Relaxed structures: Fdd2 Au2O3(010) on Pmc21 InGaN2(100) [wurtzite (11-20)]

3 cells of Au2O3(010) on 2 of InGaN2(100), with [10-3] along [01-1]; the film is strained by +3.4% and +1.4% in the plane and −1.6% along its normal. The learned potential PET-MAD placed the film on the substrate, for up to three pairs of terminations. DFT then relaxed up to 6 Å on each side of the interface, with the rest of the substrate held and the rest of the film rigid, and the same atoms of each slab alone.

The interface (42 Au, 28 Ga, 28 In, 56 N and 63 O atoms), relaxed in r2SCAN+rVV10:
217
Lattice="5.4497 5.8485 0 -5.4497 5.8485 0 0 0 57.6" pbc="T T F"
N 1.891 2.066 6.708
N -0.834 3.784 6.704
N 1.891 7.915 6.708
N -0.834 9.632 6.704
Ga 0.09 2.215 7.032
Ga -2.634 3.635 7.031
Ga 2.816 3.635 7.031
Ga 0.09 8.063 7.032
In -0.02 4.876 8.342
In -2.745 6.823 8.343
In 2.705 6.823 8.343
In -0.02 10.724 8.342
N -0.578 1.088 8.449
N -3.301 4.763 8.449
N 2.149 4.763 8.449
N -0.578 6.936 8.449
Ga 0.01 2.002 10.121
Ga -2.714 3.847 10.121
N -0.767 3.783 10.068
Ga 2.736 3.847 10.121
N -3.494 7.915 10.071
Ga 0.01 7.85 10.121
N 1.956 7.915 10.071
N -0.767 9.631 10.068
N -0.553 1.078 11.756
N -3.278 4.771 11.756
In 0.001 4.837 11.756
N 2.172 4.771 11.756
In -2.724 6.86 11.756
N -0.553 6.926 11.756
In 2.726 6.86 11.756
In 0.001 10.685 11.756
Ga 0.007 1.987 13.427
N -0.774 3.763 13.427
Ga -2.717 3.862 13.427
Ga 2.732 3.862 13.427
Ga 0.007 7.835 13.427
N -3.499 7.934 13.427
N 1.951 7.934 13.427
N -0.774 9.612 13.427
N -0.553 1.078 15.097
N -3.278 4.771 15.097
In 0.001 4.837 15.097
N 2.172 4.771 15.097
In -2.724 6.86 15.097
N -0.553 6.926 15.097
In 2.726 6.86 15.097
In 0.001 10.685 15.097
Ga 0.007 1.987 16.768
N -0.774 3.763 16.768
Ga -2.717 3.862 16.768
Ga 2.732 3.862 16.768
Ga 0.007 7.835 16.768
N -3.499 7.934 16.768
N 1.951 7.934 16.768
N -0.774 9.612 16.768
N -0.553 1.078 18.438
N -3.278 4.771 18.438
In 0.001 4.837 18.438
N 2.172 4.771 18.438
In -2.724 6.86 18.438
N -0.553 6.926 18.438
In 2.726 6.86 18.438
In 0.001 10.685 18.438
Ga 0.007 1.987 20.109
N -0.774 3.763 20.109
Ga -2.717 3.862 20.109
Ga 2.732 3.862 20.109
Ga 0.007 7.835 20.109
N -3.499 7.934 20.109
N 1.951 7.934 20.109
N -0.774 9.612 20.109
N -0.553 1.078 21.78
N -3.278 4.771 21.78
In 0.001 4.837 21.78
N 2.172 4.771 21.78
In -2.724 6.86 21.78
N -0.553 6.926 21.78
In 2.726 6.86 21.78
In 0.001 10.685 21.78
Ga 0.007 1.987 23.45
N -0.774 3.763 23.45
Ga -2.717 3.862 23.45
Ga 2.732 3.862 23.45
Ga 0.007 7.835 23.45
N -3.499 7.934 23.45
N 1.951 7.934 23.45
N -0.774 9.612 23.45
N -3.338 4.805 24.971
N 2.157 4.812 25.088
In 2.738 6.886 25.136
N -0.592 6.953 25.108
In -0.028 10.695 25.108
N -0.54 1.094 25.156
In -0.031 4.868 25.185
In -2.771 6.868 25.193
Ga -2.809 3.864 26.568
Ga 2.772 3.884 26.657
Ga -0.02 2.075 26.817
N 1.926 2.197 26.841
N -0.858 3.764 26.801
Ga 0.009 7.793 26.794
N 1.933 7.921 26.817
N -0.752 9.638 26.856
N -3.189 5.134 27.922
N -0.582 6.646 28.249
In 0.184 10.972 28.36
N -0.685 1.271 28.504
N 2.4 4.767 28.465
In -2.654 7.208 28.607
In 2.604 7.012 28.663
In -1.24 4.59 28.764
O 2.068 3.906 29.337
O 1.945 8.735 29.843
O -4.083 6.421 30.083
Au 0.278 6.711 30.088
Au 0.122 2.06 30.305
Au 0.17 9.59 30.476
O -1.138 3.571 30.656
O 4.163 5.121 30.685
O -1.771 7.488 30.652
Au 2.696 4.075 31.392
Au 2.835 8.252 31.515
Au -2.844 6.145 31.611
O 1.133 2.786 31.94
O 1.294 6.882 31.926
O -4.039 4.67 32.277
O -1.446 1.937 33.092
O -1.455 5.876 33.059
O -1.47 9.745 33.079
Au 0.003 3.329 33.523
Au 0.042 7.283 33.499
Au 0.057 11.118 33.587
O 1.472 4.535 34.02
O 1.484 8.454 34.11
O -3.986 6.513 34.176
Au 2.91 3.363 34.673
Au -2.512 5.332 34.706
Au 2.914 7.249 34.696
O -1.051 3.903 35.139
O 4.399 5.852 35.139
O -1.051 7.802 35.139
O 1.673 2.932 36.238
O -3.777 4.882 36.238
O 1.673 6.831 36.238
Au 0.187 0.444 36.691
Au 0.187 4.343 36.691
Au 0.187 8.242 36.691
O -1.257 1.657 37.272
O -1.257 5.556 37.272
O -1.257 9.455 37.272
Au -2.703 4.347 37.854
Au 2.746 6.296 37.854
Au -2.703 8.246 37.854
O 1.268 4.861 38.307
O -4.182 6.811 38.307
O 1.268 8.76 38.307
O -1.457 3.885 39.398
O 3.993 5.835 39.398
O -1.457 7.785 39.398
Au 0.021 1.419 39.852
Au 0.021 5.318 39.852
Au 0.021 9.217 39.852
O 1.467 2.625 40.434
O -3.983 4.574 40.434
O 1.467 6.524 40.434
Au -2.539 3.362 41.014
Au 2.91 5.312 41.014
Au -2.539 7.261 41.014
O -1.051 1.953 41.469
O -1.051 5.852 41.469
O -1.051 9.751 41.469
O 1.673 4.882 42.568
O -3.777 6.831 42.568
O 1.673 8.781 42.568
Au 0.187 2.394 43.02
Au 0.187 6.293 43.02
Au 0.187 10.192 43.02
O -1.257 3.606 43.601
O 4.192 5.556 43.601
O -1.257 7.505 43.601
Au 2.746 4.347 44.184
Au -2.703 6.296 44.184
Au 2.746 8.246 44.184
O 1.268 2.912 44.636
O -4.182 4.861 44.636
O 1.268 6.811 44.636
O -1.457 1.936 45.727
O -1.457 5.835 45.727
O -1.457 9.734 45.727
Au 0.021 3.349 46.193
Au 0.021 7.248 46.193
Au 0.021 11.146 46.193
O 1.473 4.548 46.764
O -3.977 6.497 46.764
O 1.473 8.447 46.764
Au 2.916 3.327 47.33
Au -2.534 5.277 47.33
Au 2.916 7.226 47.33
O -1.072 3.857 47.805
O 4.377 5.807 47.805
O -1.073 7.756 47.805
O 1.654 2.808 48.817
O -3.796 4.757 48.817
O 1.654 6.707 48.817
Au 0.198 0.284 49.415
Au 0.198 4.183 49.415
Au 0.198 8.082 49.415
O -1.266 1.389 50.147
O -1.266 5.288 50.147
O -1.266 9.187 50.147
Au -2.722 3.982 50.375
Au 2.727 5.931 50.375
Au -2.722 7.881 50.375
O 1.41 4.589 50.895
O -4.039 6.539 50.895
O 1.41 8.488 50.895

The strained slab of Fdd2 Au2O3(010) alone (42 Au and 63 O atoms), relaxed in r2SCAN+rVV10:
105
Lattice="5.4497 5.8485 0 -5.4497 5.8485 0 0 0 34.56" pbc="T T F"
O 1.516 4.572 6.826
O -3.934 6.521 6.827
O 1.515 8.471 6.826
Au 0.18 2.006 7.344
Au 0.18 5.906 7.344
Au 0.18 9.804 7.344
O -1.282 3.303 7.614
O 4.168 5.253 7.614
O -1.282 7.202 7.614
Au 2.699 4.14 8.302
Au -2.751 6.089 8.303
Au 2.699 8.039 8.302
O 1.269 2.772 8.908
O -4.18 4.721 8.908
O 1.27 6.671 8.908
O -1.479 1.877 9.913
O -1.479 5.776 9.913
O -1.479 9.675 9.913
Au -0.01 3.28 10.388
Au -0.01 7.179 10.388
Au -0.01 11.079 10.388
O 1.428 4.497 10.956
O -4.021 6.446 10.956
O 1.429 8.396 10.956
Au 2.886 3.309 11.523
Au -2.564 5.258 11.523
Au 2.886 7.207 11.523
O -1.082 3.85 11.981
O 4.368 5.8 11.981
O -1.082 7.749 11.981
O 1.641 2.88 13.08
O -3.808 4.829 13.08
O 1.641 6.779 13.08
Au 0.155 0.392 13.533
Au 0.155 4.291 13.533
Au 0.155 8.19 13.533
O -1.289 1.604 14.114
O -1.289 5.503 14.114
O -1.289 9.402 14.114
Au -2.735 4.294 14.696
Au 2.715 6.244 14.696
Au -2.735 8.193 14.696
O 1.236 4.809 15.149
O -4.213 6.758 15.149
O 1.236 8.708 15.149
O -1.489 3.833 16.24
O 3.961 5.782 16.24
O -1.489 7.732 16.24
Au -0.01 1.366 16.695
Au -0.01 5.265 16.695
Au -0.01 9.164 16.695
O 1.435 2.572 17.276
O -4.014 4.522 17.276
O 1.435 6.471 17.276
Au -2.571 3.309 17.856
Au 2.879 5.259 17.856
Au -2.571 7.208 17.856
O -1.082 1.901 18.311
O -1.082 5.8 18.311
O -1.082 9.699 18.311
O 1.641 4.829 19.41
O -3.808 6.779 19.41
O 1.641 8.728 19.41
Au 0.155 2.341 19.862
Au 0.155 6.24 19.862
Au 0.155 10.139 19.862
O -1.289 3.553 20.443
O 4.161 5.503 20.443
O -1.289 7.452 20.443
Au 2.715 4.294 21.026
Au -2.735 6.244 21.026
Au 2.715 8.193 21.026
O 1.236 2.859 21.479
O -4.213 4.809 21.479
O 1.236 6.758 21.479
O -1.489 1.883 22.569
O -1.489 5.782 22.569
O -1.489 9.681 22.569
Au -0.011 3.296 23.035
Au -0.011 7.195 23.035
Au -0.011 11.094 23.035
O 1.441 4.495 23.606
O -4.008 6.445 23.606
O 1.441 8.394 23.606
Au 2.885 3.275 24.172
Au -2.565 5.224 24.172
Au 2.885 7.174 24.172
O -1.104 3.805 24.647
O 4.346 5.754 24.647
O -1.104 7.704 24.647
O 1.623 2.755 25.659
O -3.827 4.705 25.659
O 1.623 6.654 25.659
Au 0.167 0.231 26.257
Au 0.167 4.13 26.257
Au 0.166 8.029 26.257
O -1.297 5.235 26.989
O 4.152 7.185 26.989
O -1.297 9.134 26.989
Au -2.754 3.929 27.217
Au 2.696 5.879 27.217
Au -2.754 7.828 27.217
O 1.379 4.537 27.737
O -4.071 6.486 27.737
O 1.379 8.436 27.737

The interface (42 Au, 28 Ga, 28 In, 56 N and 63 O atoms), relaxed in r2SCAN+rVV10:
217
Lattice="5.4497 5.8485 0 -5.4497 5.8485 0 0 0 57.6" pbc="T T F"
N -0.559 1.085 6.812
N -3.285 4.765 6.813
N 2.165 4.765 6.813
N -0.559 6.934 6.812
In 0.112 4.96 6.918
In -2.61 6.738 6.921
In 2.839 6.738 6.921
In 0.112 10.808 6.918
Ga 0.002 1.978 8.43
N 1.946 2.096 8.423
N -0.779 3.754 8.421
Ga -2.723 3.872 8.43
Ga 2.727 3.872 8.43
Ga 0.002 7.827 8.43
N 1.946 7.945 8.423
N -0.779 9.603 8.421
N -0.546 1.08 10.129
N -3.271 4.769 10.13
In 0.004 4.834 10.129
N 2.178 4.769 10.13
In -2.72 6.862 10.13
N -0.546 6.928 10.129
In 2.729 6.862 10.13
In 0.004 10.683 10.129
Ga 0.007 1.987 11.79
N -0.774 3.763 11.79
Ga -2.717 3.862 11.79
Ga 2.732 3.862 11.79
Ga 0.007 7.835 11.79
N -3.499 7.934 11.79
N 1.951 7.934 11.79
N -0.774 9.612 11.79
N -0.553 1.078 13.46
N -3.278 4.771 13.46
In 0.001 4.837 13.46
N 2.172 4.771 13.46
In -2.724 6.86 13.46
N -0.553 6.926 13.46
In 2.726 6.86 13.46
In 0.001 10.685 13.46
Ga 0.007 1.987 15.131
N -0.774 3.763 15.131
Ga -2.717 3.862 15.131
Ga 2.732 3.862 15.131
Ga 0.007 7.835 15.131
N -3.499 7.934 15.131
N 1.951 7.934 15.131
N -0.774 9.612 15.131
N -0.553 1.078 16.802
N -3.278 4.771 16.802
In 0.001 4.837 16.802
N 2.172 4.771 16.802
In -2.724 6.86 16.802
N -0.553 6.926 16.802
In 2.726 6.86 16.802
In 0.001 10.685 16.802
Ga 0.007 1.987 18.472
N -0.774 3.763 18.472
Ga -2.717 3.862 18.472
Ga 2.732 3.862 18.472
Ga 0.007 7.835 18.472
N -3.499 7.934 18.472
N 1.951 7.934 18.472
N -0.774 9.612 18.472
N -0.553 1.078 20.143
N -3.278 4.771 20.143
In 0.001 4.837 20.143
N 2.172 4.771 20.143
In -2.724 6.86 20.143
N -0.553 6.926 20.143
In 2.726 6.86 20.143
In 0.001 10.685 20.143
Ga 0.007 1.987 21.813
N -0.774 3.763 21.813
Ga -2.717 3.862 21.813
Ga 2.732 3.862 21.813
Ga 0.007 7.835 21.813
N -3.499 7.934 21.813
N 1.951 7.934 21.813
N -0.774 9.612 21.813
N -0.553 1.078 23.484
N -3.278 4.771 23.484
In 0.001 4.837 23.484
N 2.172 4.771 23.484
In -2.724 6.86 23.484
N -0.553 6.926 23.484
In 2.726 6.86 23.484
In 0.001 10.685 23.484
Ga -2.744 3.847 25.11
Ga 2.77 3.813 25.054
Ga 0.017 1.979 25.173
N -0.792 3.747 25.158
N -3.484 7.904 25.187
Ga 0.009 7.851 25.171
N 1.95 7.919 25.153
N -0.746 9.644 25.215
N 2.142 4.78 26.576
N -3.392 4.786 26.712
In -0.002 4.868 26.805
In 2.779 6.805 26.803
N -0.588 6.898 26.802
N -0.511 1.157 26.919
In -2.745 6.815 26.887
In -0.064 10.701 27.016
Ga 2.648 3.884 28.149
Ga -2.842 3.727 28.2
N 1.96 7.845 28.409
N 1.85 2.149 28.512
N -0.96 4.056 28.5
Ga 0.11 7.601 28.507
N -0.895 9.276 28.476
Ga -0.13 2.266 28.635
O 2.035 5.177 29.305
O -2.909 7.772 29.793
O -3.3 4.47 29.876
Au 3.335 7.282 29.976
Au -1.538 5.299 30.136
O 0.004 6.551 30.222
Au -1.552 9.396 30.412
O -0.193 2.288 30.549
O -0.265 10.776 30.91
Au 1.347 5.317 31.165
Au -4.103 7.286 31.382
Au 1.242 9.609 31.503
O -2.4 6.132 31.812
O 2.729 4.029 32.023
O 2.689 8.253 31.952
O 0.211 5.28 32.884
O 0.091 1.261 32.961
O 0.057 9.098 33.026
Au -1.423 2.765 33.404
Au -1.283 6.618 33.379
Au 4.032 4.668 33.472
O -2.773 7.772 33.938
O 2.631 5.916 34.005
O -2.825 3.973 34.056
Au 1.197 4.703 34.559
Au -4.241 6.62 34.557
Au 1.19 8.591 34.603
O -0.281 3.276 35.021
O -0.281 7.175 35.021
O -0.282 11.074 35.021
O 2.445 4.255 36.12
O -3.005 6.205 36.12
O 2.445 8.154 36.12
Au -1.519 3.717 36.572
Au 3.931 5.666 36.572
Au -1.519 7.616 36.572
O -0.075 1.03 37.154
O -0.075 4.929 37.154
O -0.075 8.828 37.154
Au 1.371 3.72 37.736
Au -4.079 5.67 37.736
Au 1.371 7.619 37.736
O -2.6 4.235 38.189
O 2.85 6.184 38.189
O -2.6 8.134 38.189
O 0.125 3.259 39.28
O 0.125 7.158 39.28
O 0.125 11.057 39.28
Au -1.353 4.691 39.734
Au 4.096 6.641 39.734
Au -1.353 8.59 39.734
O 2.651 3.948 40.316
O -2.799 5.897 40.316
O 2.651 7.847 40.316
Au 1.207 2.736 40.896
Au -4.243 4.685 40.896
Au 1.207 6.635 40.896
O -0.282 1.327 41.351
O -0.282 5.226 41.351
O -0.281 9.125 41.351
O -3.005 4.255 42.45
O 2.445 6.205 42.45
O -3.005 8.154 42.45
Au -1.519 1.767 42.902
Au -1.519 5.666 42.902
Au -1.519 9.565 42.902
O -0.075 2.979 43.483
O -0.075 6.878 43.483
O -0.075 10.777 43.483
Au 1.371 1.771 44.066
Au 1.371 5.67 44.066
Au 1.371 9.569 44.066
O 2.85 4.235 44.518
O -2.6 6.184 44.518
O 2.85 8.134 44.518
O 0.125 1.31 45.609
O 0.125 5.208 45.609
O 0.125 9.107 45.609
Au -1.353 2.722 46.075
Au 4.097 4.671 46.075
Au -1.353 6.621 46.075
O -2.805 3.921 46.646
O 2.645 5.871 46.646
O -2.805 7.82 46.646
Au 1.201 4.65 47.212
Au -4.248 6.6 47.212
Au 1.201 8.549 47.212
O -0.26 3.231 47.687
O -0.26 7.13 47.687
O -0.26 11.029 47.687
O 2.463 4.131 48.699
O -2.986 6.08 48.699
O 2.464 8.03 48.699
Au -1.53 3.557 49.297
Au 3.92 5.506 49.297
Au -1.53 7.456 49.297
O -0.066 0.762 50.029
O -0.066 4.662 50.029
O -0.066 8.56 50.029
Au 1.39 3.355 50.256
Au -4.059 5.305 50.256
Au 1.39 7.254 50.256
O -2.742 3.963 50.777
O 2.707 5.912 50.777
O -2.743 7.862 50.777
